Relaxed surfaces of Re24ZrGa4 (I-43m)

Miller indices refer to the conventional cell with roughly a = 9.6 Å. A slab's termination, or an adsorbate's site, needn't be the most stable one. Unless it was free, the lattice is the bulk crystal's, which may come from another functional.

A (332) slab (20 Ga, 120 Re and 5 Zr atoms), relaxed in r2SCAN with the first 58 atoms held:
145
Lattice="13.5571 0 0 0 15.8971 0 0 0 25.892" pbc="T T F"
Re 0 13.263 10.942
Re 2.733 6.923 10.974
Re 10.824 6.923 10.974
Re 4.205 14.702 10.965
Re 9.353 14.702 10.965
Re 6.779 5.281 11.172
Re 5.468 12.546 11.346
Re 8.089 12.546 11.346
Zr 0 2.89 11.442
Re 0 15.764 11.415
Re 4.876 3.268 11.62
Re 8.681 3.268 11.62
Re 0 7.66 11.588
Re 2.143 9.608 11.588
Re 11.414 9.608 11.588
Ga 6.779 9.756 12.055
Ga 6.779 14.958 12.261
Re 2.143 14.503 12.444
Re 11.414 14.503 12.444
Re 1.264 5.375 12.614
Re 12.293 5.375 12.614
Re 4.205 8.593 12.682
Re 9.353 8.593 12.682
Re 4.045 0.76 12.807
Re 9.512 0.76 12.807
Ga 4.406 5.708 12.771
Ga 9.152 5.708 12.771
Re 1.31 11.851 12.821
Re 12.247 11.851 12.821
Re 6.779 1.702 12.985
Re 2.574 3.14 13.009
Re 10.983 3.14 13.009
Re 4.045 11.259 13.018
Re 9.512 11.259 13.018
Re 0 9.616 13.216
Re 1.31 0.984 13.39
Re 12.247 0.984 13.39
Re 6.779 4.203 13.458
Zr 6.779 7.226 13.486
Re 6.779 11.995 13.631
Re 4.635 13.944 13.632
Re 8.922 13.944 13.632
Re 1.902 7.603 13.664
Re 11.655 7.603 13.664
Ga 0 14.091 14.099
Ga 0 3.396 14.304
Re 4.635 2.942 14.488
Re 8.922 2.942 14.488
Re 5.515 9.71 14.657
Re 8.043 9.71 14.657
Re 2.574 12.929 14.726
Re 10.983 12.929 14.726
Ga 2.373 10.044 14.815
Ga 11.184 10.044 14.815
Re 5.468 0.289 14.865
Re 8.089 0.289 14.865
Re 2.733 5.095 14.851
Re 10.824 5.095 14.851
Re 0 14.948 7.786
Re 2.124 0.995 8.001
Re 11.433 0.995 8.001
Ga 6.779 1.065 8.03
Ga 0 5.67 8.227
Ga 0 10.223 8.202
Re 2.563 5.898 8.566
Re 10.994 5.898 8.566
Re 1.212 12.566 8.648
Re 12.345 12.566 8.648
Re 1.369 3.397 8.702
Re 12.188 3.397 8.702
Ga 4.341 12.999 8.699
Ga 9.216 12.999 8.699
Re 4.334 15.8 8.658
Re 9.223 15.8 8.658
Re 4.082 8.051 8.802
Re 9.475 8.051 8.802
Re 4.332 2.699 8.977
Re 9.225 2.699 8.977
Re 6.779 8.837 9.08
Re 2.469 10.237 9.107
Re 11.088 10.237 9.107
Re 0 1.114 9.193
Re 1.253 8.045 9.224
Re 12.304 8.045 9.224
Zr 6.779 14.405 9.262
Re 6.779 3.328 9.478
Re 6.779 11.425 9.494
Re 4.755 5.266 9.555
Re 8.802 5.266 9.555
Re 1.892 14.79 9.595
Re 11.665 14.79 9.595
Re 4.635 10.195 10.327
Re 8.922 10.195 10.327
Re 5.514 1.039 10.564
Re 8.043 1.039 10.564
Re 2.629 4.245 10.631
Re 10.928 4.245 10.631
Ga 2.436 1.414 10.705
Ga 11.121 1.414 10.705
Re 5.452 7.496 10.795
Re 8.105 7.496 10.795
Re 2.752 12.304 10.788
Re 10.806 12.304 10.788
Re 2.799 15.535 15.025
Re 10.758 15.535 15.025
Re 0 5.993 15.073
Re 4.189 7.467 15.112
Re 9.369 7.467 15.112
Re 6.779 14.009 15.162
Re 5.488 5.336 15.459
Re 8.069 5.336 15.459
Re 0 8.5 15.544
Zr 0 11.504 15.528
Re 0 0.328 15.702
Re 2.129 2.358 15.745
Re 11.428 2.358 15.745
Re 4.88 11.931 15.839
Re 8.677 11.931 15.839
Ga 6.779 7.694 16.401
Re 2.039 7.311 16.467
Re 11.518 7.311 16.467
Ga 6.779 2.935 16.728
Re 1.284 13.963 16.72
Re 12.273 13.963 16.72
Re 4.31 1.305 16.796
Re 9.247 1.305 16.796
Re 3.947 3.81 16.821
Re 9.61 3.81 16.821
Re 4.242 9.48 16.83
Re 9.315 9.48 16.83
Re 1.358 4.736 16.856
Re 12.199 4.736 16.856
Re 6.779 10.288 16.962
Re 2.559 11.741 17.016
Re 10.998 11.741 17.016
Re 0 2.393 17.169
Ga 4.27 14.325 17.23
Ga 9.287 14.325 17.23
Re 6.779 12.848 17.28
Re 1.967 0.467 17.387
Re 11.59 0.467 17.387
Re 1.318 9.617 17.441
Re 12.239 9.617 17.441
Zr 6.779 15.883 17.503
Ga 0 11.961 18.228

A (210) slab (20 Ga, 120 Re and 5 Zr atoms), relaxed in r2SCAN:
145
Lattice="9.5863 0 0 0 21.4357 0 0 0 28.0767" pbc="T T F"
Ga 7.833 3.147 7.632
Re 1.043 2.275 7.849
Re 3.454 1.549 8.189
Re 5.228 3.495 8.158
Re 6.183 1.078 8.648
Re 2.799 4.084 8.622
Ga 1.779 6.615 9.007
Re 8.233 20.457 8.969
Re 5.739 19.629 9.105
Re 1.375 20.986 9.197
Re 8.922 1.365 9.311
Re 4.45 6.062 9.304
Re 6.856 5.325 9.379
Zr 0.054 4.361 9.539
Ga 3.13 18.508 9.635
Re 3.82 8.588 9.666
Re 4.013 21.213 9.83
Re 5.728 17.232 9.934
Re 0.48 18.688 10.081
Re 6.906 2.96 10.212
Re 8.77 7.107 10.168
Re 8.244 16.569 10.215
Ga 1.746 2.047 10.486
Re 4.377 2.536 10.451
Re 5.664 10.297 10.477
Re 1.353 8.747 10.613
Re 6.119 7.646 10.698
Re 7.558 18.858 10.729
Re 1.317 16.289 10.75
Re 8.143 9.434 10.929
Re 2.797 4.711 11.012
Ga 6.498 0.096 11.14
Re 0.842 13.344 11.247
Re 3.328 14.084 11.183
Re 6.049 14.594 11.29
Re 3.926 16.461 11.417
Re 9.2 21.061 11.446
Re 5.313 4.987 11.542
Ga 7.785 12.206 11.455
Re 3.476 7.227 11.627
Re 2.09 20.471 11.57
Re 8.783 2.227 11.801
Re 0.947 6.313 11.755
Re 3.348 10.044 11.926
Re 0.634 10.838 11.858
Re 8.621 14.845 11.909
Zr 4.805 19.228 11.911
Ga 8.014 5.005 11.957
Re 5.135 12.253 12.088
Re 3.962 0.673 12.325
Re 2.034 18.097 12.401
Re 0.942 3.814 12.586
Re 6.199 2.384 12.659
Re 6.034 9.612 12.749
Ga 6.434 16.918 12.679
Re 9.148 17.466 12.665
Re 8.178 7.616 12.773
Re 2.59 12.355 12.83
Re 3.515 3.103 13.026
Re 1.421 1.111 13.084
Re 7.556 19.647 13.135
Re 1.313 8.421 13.188
Re 5.708 6.886 13.283
Ga 1.528 15.155 13.252
Re 8.546 10.051 13.594
Re 4.213 14.679 13.601
Re 6.697 14.078 13.7
Re 8.286 0.754 13.831
Re 0.426 19.85 13.79
Ga 3.161 5.654 13.908
Re 5.744 21.341 13.904
Re 3.87 8.488 14.048
Zr 9.42 12.861 14.038
Re 3.87 17.235 14.028
Re 8.286 3.533 14.245
Re 5.744 4.382 14.173
Ga 3.161 20.068 14.169
Re 0.426 5.873 14.287
Re 6.697 11.645 14.376
Re 4.213 11.044 14.476
Re 8.546 15.672 14.483
Ga 1.528 10.567 14.825
Re 5.708 18.837 14.794
Re 7.556 6.076 14.942
Re 1.313 17.302 14.888
Re 1.421 3.176 14.992
Re 3.515 1.184 15.051
Re 2.59 13.368 15.247
Re 6.034 16.111 15.328
Re 8.178 18.107 15.304
Re 6.199 1.903 15.418
Re 9.148 8.257 15.411
Ga 6.434 8.805 15.398
Re 0.942 0.473 15.49
Re 2.034 7.625 15.676
Re 3.962 3.614 15.752
Re 5.135 13.469 15.988
Ga 8.014 20.718 16.119
Zr 4.805 6.495 16.165
Re 8.621 10.878 16.168
Re 0.634 14.885 16.219
Re 3.348 15.679 16.151
Re 8.783 2.06 16.276
Re 0.947 19.41 16.322
Re 3.476 18.496 16.449
Re 2.09 5.252 16.507
Re 5.313 20.736 16.535
Re 9.2 4.662 16.63
Ga 7.785 13.517 16.621
Re 3.926 9.262 16.659
Re 6.049 11.129 16.786
Re 0.842 12.379 16.829
Ga 6.498 4.191 16.937
Re 3.328 11.639 16.894
Re 8.143 16.289 17.148
Re 2.797 21.012 17.065
Re 7.558 6.865 17.348
Re 1.317 9.433 17.327
Re 6.119 18.077 17.378
Re 1.353 16.976 17.464
Re 4.377 1.751 17.625
Ga 1.746 2.24 17.591
Re 5.664 15.425 17.599
Re 6.906 1.327 17.865
Re 8.244 9.153 17.862
Re 8.77 18.616 17.909
Re 0.48 7.035 17.996
Re 5.728 8.491 18.143
Re 4.013 4.51 18.247
Ga 3.13 7.215 18.442
Re 3.82 17.134 18.411
Zr 0.054 21.362 18.537
Re 6.856 20.398 18.697
Re 8.922 2.922 18.766
Re 4.45 19.661 18.773
Re 1.375 4.737 18.88
Re 5.739 6.094 18.972
Re 8.233 5.266 19.108
Ga 1.779 19.108 19.07
Re 6.183 3.209 19.429
Re 2.799 0.203 19.454
Re 5.228 0.792 19.919
Re 3.454 2.738 19.887
Re 1.043 2.012 20.228
Ga 7.833 1.14 20.444

A (310) slab (16 Ga, 96 Re and 4 Zr atoms), relaxed in r2SCAN with the first 51 atoms held:
116
Lattice="9.5863 0 0 -4.7932 15.1573 0 0 0 28.8956" pbc="T T F"
Re 2.047 10.995 11.805
Re 6.138 0.372 11.935
Re -0.894 7.779 11.948
Ga 7.908 5.002 12.149
Re -0.417 10.424 12.091
Ga -3.115 10.003 12.301
Re -2.047 12.691 12.37
Re 0.894 3.74 12.555
Re 5.21 5.212 12.57
Re 3.448 0.108 12.726
Re 3.448 2.924 12.785
Re 0.417 12.977 12.942
Re -3.899 14.449 12.956
Re 2.747 5.498 13.141
Ga 1.678 8.185 13.21
Re 4.376 7.764 13.421
Ga 3.115 13.187 13.362
Re 6.138 2.66 13.577
Re 3.899 10.409 13.563
Re 6.84 7.193 13.706
Re 8.241 0.695 13.9
Re 5.687 12.105 14.128
Re 1.345 1.486 14.164
Re -0.894 3.175 14.251
Zr 0 6.063 14.271
Re -0.894 8.951 14.292
Re 5.687 0.021 14.415
Re 1.345 10.64 14.379
Re -1.345 11.431 14.643
Re 6.84 4.932 14.837
Re 3.899 1.716 14.98
Re 6.138 9.466 14.966
Re 4.376 4.361 15.122
Ga -1.678 14.096 15.18
Ga 1.678 3.94 15.333
Re 2.747 6.628 15.402
Re 0.894 12.834 15.587
Re -4.376 14.307 15.601
Re 3.448 9.202 15.758
Re 3.448 12.018 15.817
Re 5.21 6.914 15.973
Re 0.894 8.386 15.988
Ga 6.471 2.122 16.242
Re 2.747 14.592 16.172
Ga -1.678 7.124 16.394
Re -0.417 1.702 16.452
Re -0.894 4.347 16.594
Re -3.448 11.754 16.608
Re 2.047 1.131 16.738
Re -1.345 9.789 16.931
Re 0.894 6.042 17.16
Re -0.896 7.502 7.731
Re 1.006 9.151 8.223
Re 3.855 6.035 8.371
Re 6.183 7.508 8.546
Re 3.439 8.375 8.731
Re 1.356 6.551 8.908
Ga 3.018 11.038 9.096
Re 5.576 9.799 9.544
Re 7.545 3.654 9.641
Re -1.39 9.028 9.647
Re -1.289 6.183 9.694
Re 0.343 11.193 9.715
Re 5.714 5.336 9.93
Ga 3.192 3.859 10.079
Re 0.449 4.113 10.089
Re -2.089 11.651 10.144
Ga -3.045 14.279 10.189
Re 3.828 1.143 10.566
Re 1.347 8.725 10.569
Re -0.362 13.789 10.568
Re 2.081 13.173 10.672
Re 3.417 6.728 10.827
Zr 4.794 12.182 11.005
Re 5.598 2.874 11.103
Re 6.146 7.571 11.126
Re 3.887 9.231 11.266
Re 3.991 14.979 11.284
Re 1.39 1.532 11.373
Re 0.925 6.146 11.445
Re 8.224 2.253 11.616
Re 1.44 10.619 17.127
Re 3.878 2.88 17.282
Re -0.911 12.323 17.327
Re 6.16 4.525 17.409
Re 5.706 9.168 17.44
Zr 0.005 15.085 17.512
Re 3.433 5.383 17.704
Re -2.744 14.115 17.928
Re 1.352 3.389 17.977
Re 4.424 13.466 17.991
Re 3.946 10.893 18.108
Ga 3.219 8.023 18.195
Re 7.484 0.425 18.412
Re 5.801 6.82 18.546
Re 0.521 8.258 18.707
Ga 1.727 12.968 18.651
Re 0.334 0.951 18.83
Re -1.311 5.944 18.848
Re 8.239 3.057 18.92
Re 5.594 2.252 18.978
Re -0.251 10.711 19.159
Ga -2.965 11.234 19.167
Re -1.988 8.594 19.285
Ga 3.018 1.135 19.437
Re 1.384 5.571 19.748
Re 2.142 10.134 19.666
Re 3.464 3.81 19.787
Re 6.193 4.46 19.979
Re 4.063 6.234 20.242
Re 0.966 3.017 20.33
Zr 4.954 9.039 20.348
Re 2.196 7.935 20.778
Re -0.938 4.729 20.925
Re -0.207 7.197 20.912
Ga 6.645 6.79 21.195

A (310) slab (16 Ga, 96 Re and 4 Zr atoms), relaxed in r2SCAN:
116
Lattice="9.5863 0 0 -4.7932 15.1573 0 0 0 28.3393" pbc="T T F"
Ga 7.819 4.737 7.673
Re 1.005 3.833 7.99
Re 5.21 5.089 8.147
Re 3.409 3.204 8.422
Re 2.781 5.741 8.553
Ga 1.768 8.276 8.586
Re 6.181 2.797 8.958
Re 4.439 7.769 8.97
Re 3.829 10.307 8.996
Re 6.854 7.065 9.111
Zr 0.044 6.117 9.416
Re 8.226 0.754 9.58
Re -0.702 3.143 9.56
Re 5.688 12.088 9.556
Re 1.36 1.327 9.69
Re -0.813 8.909 9.681
Re 5.745 0 9.767
Re 1.367 10.577 9.906
Re -1.434 11.31 10.141
Re 6.137 9.516 10.162
Ga -1.727 14.12 10.204
Re 3.992 1.644 10.257
Re 6.886 4.847 10.269
Re 4.352 4.454 10.56
Ga 1.713 3.93 10.657
Re 2.775 6.671 10.85
Re 0.683 12.804 10.817
Re -4.38 14.278 10.818
Re 3.47 9.208 11.124
Re 3.423 12.063 11.054
Re 5.309 7.003 11.323
Re 0.916 8.357 11.373
Re 2.685 14.462 11.478
Ga 6.456 2.13 11.564
Ga -1.585 7.079 11.713
Re -0.453 1.696 11.906
Re -0.84 4.31 11.942
Re -3.53 11.77 11.918
Re 2.04 1.14 12.086
Re -1.412 9.768 12.245
Re 0.906 5.992 12.52
Re 1.317 10.602 12.531
Re 3.907 2.86 12.635
Zr -0.067 15.126 12.574
Re -0.985 12.273 12.657
Re 6.166 4.612 12.779
Re 5.677 9.133 12.813
Re 3.494 5.371 13.049
Re -2.795 14.021 13.196
Re 3.856 10.804 13.327
Re 1.386 3.392 13.355
Re 4.332 13.457 13.509
Ga 3.086 8.018 13.614
Re 7.5 0.525 13.718
Ga 1.608 13.02 13.695
Re 5.693 6.784 14.031
Re 0.369 8.27 13.961
Re 8.244 3.133 14.147
Re -1.342 5.961 14.192
Re 5.693 2.31 14.308
Re 0.369 0.824 14.378
Re -2.086 8.569 14.621
Ga -3.185 11.232 14.644
Ga 3.086 1.076 14.726
Re -0.461 10.794 14.83
Re 1.386 5.702 14.984
Re -0.938 13.448 15.013
Re 1.999 10.231 15.143
Re 3.494 3.724 15.29
Re 0.883 15.119 15.526
Re 6.166 4.482 15.56
Re 3.907 6.235 15.704
Re 3.808 11.978 15.683
Re 0.906 3.102 15.819
Zr 4.726 9.126 15.765
Re -3.476 13.65 15.808
Re 3.381 14.483 16.094
Re 2.04 7.954 16.253
Re -0.84 4.784 16.398
Re -0.453 7.398 16.434
Re 1.264 12.482 16.421
Ga 8.001 2.015 16.626
Ga 6.456 6.964 16.775
Re -2.109 9.79 16.862
Re 0.916 0.737 16.967
Re 5.309 2.091 17.016
Re -1.323 15.044 17.215
Re -1.37 12.189 17.286
Re 2.775 2.424 17.49
Re 0.413 9.973 17.522
Re 5.476 11.448 17.522
Ga 1.713 5.164 17.682
Re 4.352 4.641 17.779
Re 6.886 4.248 18.07
Re 3.992 7.45 18.083
Ga 3.066 10.132 18.135
Re 3.359 12.942 18.198
Re 1.344 14.736 18.177
Re -3.426 13.675 18.433
Re 1.36 7.768 18.65
Re 5.745 9.095 18.572
Re 8.773 0.186 18.658
Re -0.702 5.951 18.78
Re -1.36 8.34 18.759
Re 0.895 12.163 18.783
Zr 0.044 2.978 18.923
Re 6.854 2.03 19.228
Re -0.964 13.945 19.343
Re 4.439 1.325 19.369
Re 6.181 6.297 19.381
Ga 1.768 0.819 19.753
Re 2.781 3.354 19.786
Re 3.409 5.89 19.917
Re 5.21 4.005 20.192
Re 1.005 5.262 20.349
Ga 7.819 4.357 20.666
